Relaxed crystal structures

Ho6WO12 (R-3), relaxed in PBE:
{"group": "R-3", "cell": {"a": 9.779, "c": 9.329}, "sites": [["Ho", "18f", 0.0407, 0.254, 0.6426], ["W", "3a", 0, 0, 0], ["O", "18f", 0.0318, 0.2224, 0.3998], ["O", "18f", 0.0347, 0.1824, 0.8868]]}

Ba2HoBiO6 (Fm-3m), relaxed in PBE:
{"group": "Fm-3m", "cell": {"a": 8.663}, "sites": [["Ba", "8c", 0.25, 0.25, 0.25], ["Ho", "4a", 0, 0, 0], ["Bi", "4b", 0.5, 0.5, 0.5], ["O", "24e", 0.2557, 0, 0]]}

BaHo2PdO5 (P4/mbm), relaxed in PBE:
{"group": "P4/mbm", "cell": {"a": 6.536, "c": 5.889}, "sites": [["Ba", "2a", 0, 0, 0], ["Ho", "4h", 0.1739, 0.6739, 0.5], ["Pd", "2d", 0, 0.5, 0], ["O", "2b", 0, 0, 0.5], ["O", "8k", 0.3596, 0.8596, 0.2603]]}

Rb2HoIO6 (Fm-3m), relaxed in PBE:
{"group": "Fm-3m", "cell": {"a": 8.392}, "sites": [["Rb", "8c", 0.25, 0.25, 0.25], ["Ho", "4a", 0, 0, 0], ["I", "4b", 0.5, 0.5, 0.5], ["O", "24e", 0.2711, 0, 0]]}

K2HoIO6 (Fm-3m), relaxed in PBE:
{"group": "Fm-3m", "cell": {"a": 8.295}, "sites": [["K", "8c", 0.25, 0.25, 0.25], ["Ho", "4a", 0, 0, 0], ["I", "4b", 0.5, 0.5, 0.5], ["O", "24e", 0.2701, 0, 0]]}

Sr2HoBiO6 (P21/c), relaxed in PBE:
{"group": "P2_1/n", "cell": {"a": 5.93, "b": 6.053, "c": 8.454, "beta": 90.13}, "sites": [["Sr", "4e", 0.9888, 0.0432, 0.2499], ["Ho", "2c", 0, 0.5, 0], ["Bi", "2b", 0.5, 0, 0], ["O", "4e", 0.0927, 0.4671, 0.2569], ["O", "4e", 0.6984, 0.2867, 0.0505], ["O", "4e", 0.7874, 0.7984, 0.0482]]}

Ba2HoAuO6 (Fm-3m), relaxed in PBE:
{"group": "Fm-3m", "cell": {"a": 8.435}, "sites": [["Ba", "8c", 0.25, 0.25, 0.25], ["Ho", "4a", 0, 0, 0], ["Au", "4b", 0.5, 0.5, 0.5], ["O", "24e", 0.261, 0, 0]]}

CaHo5IO12 (P1), relaxed in PBE:
{"group": "P1", "cell": {"a": 6.5, "b": 6.482, "c": 6.497, "alpha": 98.25, "beta": 98.93, "gamma": 98.22}, "sites": [["I", "1a", 0, 0, 0], ["Ca", "1a", 0.6754, 0.8491, 0.3978], ["Ho", "1a", 0.389, 0.6758, 0.8585], ["Ho", "1a", 0.8481, 0.3871, 0.6759], ["Ho", "1a", 0.3219, 0.1457, 0.6126], ["Ho", "1a", 0.6066, 0.3203, 0.154], ["Ho", "1a", 0.1463, 0.6106, 0.3278], ["O", "1a", 0.4184, 0.5789, 0.1753], ["O", "1a", 0.1755, 0.4304, 0.6029], ["O", "1a", 0.5883, 0.1791, 0.4383], ["O", "1a", 0.569, 0.4039, 0.8272], ["O", "1a", 0.8228, 0.5569, 0.4025], ["O", "1a", 0.3859, 0.8206, 0.5753], ["O", "1a", 0.9372, 0.038, 0.7105], ["O", "1a", 0.7085, 0.9271, 0.0205], ["O", "1a", 0.0299, 0.707, 0.9263], ["O", "1a", 0.0774, 0.9681, 0.29], ["O", "1a", 0.2945, 0.0685, 0.9732], ["O", "1a", 0.9681, 0.2905, 0.0758]]}

Ho5CdIO12 (P1), relaxed in PBE:
{"group": "P1", "cell": {"a": 6.523, "b": 6.417, "c": 6.521, "alpha": 98.58, "beta": 99.34, "gamma": 97.33}, "sites": [["I", "1a", 0, 0, 0], ["Cd", "1a", 0.6595, 0.8378, 0.4097], ["Ho", "1a", 0.3863, 0.6763, 0.8648], ["Ho", "1a", 0.8473, 0.3845, 0.6795], ["Ho", "1a", 0.3193, 0.1457, 0.6139], ["Ho", "1a", 0.6039, 0.3082, 0.1509], ["Ho", "1a", 0.1378, 0.6113, 0.3275], ["O", "1a", 0.4055, 0.564, 0.1737], ["O", "1a", 0.1698, 0.4306, 0.6045], ["O", "1a", 0.592, 0.1679, 0.4388], ["O", "1a", 0.5668, 0.4005, 0.8271], ["O", "1a", 0.8137, 0.5576, 0.4038], ["O", "1a", 0.3741, 0.8157, 0.5796], ["O", "1a", 0.9436, 0.0393, 0.7111], ["O", "1a", 0.7086, 0.9308, 0.0119], ["O", "1a", 0.0288, 0.7039, 0.9285], ["O", "1a", 0.0848, 0.9723, 0.2876], ["O", "1a", 0.295, 0.0645, 0.9731], ["O", "1a", 0.9637, 0.2935, 0.0754]]}

Ho3IO8 (R-3m), relaxed in PBE:
{"group": "R-3m", "cell": {"a": 7.371, "c": 10.01}, "sites": [["Ho", "9d", 0.5, 0, 0.5], ["I", "3b", 0, 0, 0.5], ["O", "6c", 0, 0, 0.1574], ["O", "18h", 0.1293, 0.8707, 0.6001]]}

HoCdIO6 (P-31c), relaxed in PBE:
{"group": "P-31c", "cell": {"a": 5.491, "c": 9.394}, "sites": [["Ho", "2b", 0, 0, 0], ["Cd", "2c", "1/3", "2/3", 0.25], ["I", "2d", "2/3", "1/3", 0.25], ["O", "12i", 0.3757, 0.054, 0.1333]]}

SrHo5IO12 (P1), relaxed in PBE:
{"group": "P1", "cell": {"a": 6.538, "b": 6.574, "c": 6.535, "alpha": 97.71, "beta": 99.16, "gamma": 98.45}, "sites": [["I", "1a", 0, 0, 0], ["Sr", "1a", 0.6809, 0.8543, 0.3962], ["Ho", "1a", 0.3843, 0.6715, 0.8567], ["Ho", "1a", 0.8444, 0.3886, 0.6785], ["Ho", "1a", 0.3168, 0.1462, 0.6183], ["Ho", "1a", 0.6001, 0.3201, 0.155], ["Ho", "1a", 0.1447, 0.6048, 0.33], ["O", "1a", 0.4097, 0.5705, 0.1717], ["O", "1a", 0.1736, 0.4288, 0.6063], ["O", "1a", 0.5782, 0.1903, 0.4447], ["O", "1a", 0.5672, 0.405, 0.8305], ["O", "1a", 0.8241, 0.5449, 0.3989], ["O", "1a", 0.3709, 0.821, 0.5772], ["O", "1a", 0.9448, 0.0495, 0.7144], ["O", "1a", 0.7069, 0.9236, 0.0082], ["O", "1a", 0.0275, 0.7109, 0.9193], ["O", "1a", 0.0736, 0.9608, 0.2868], ["O", "1a", 0.2947, 0.0679, 0.9781], ["O", "1a", 0.9657, 0.284, 0.0803]]}
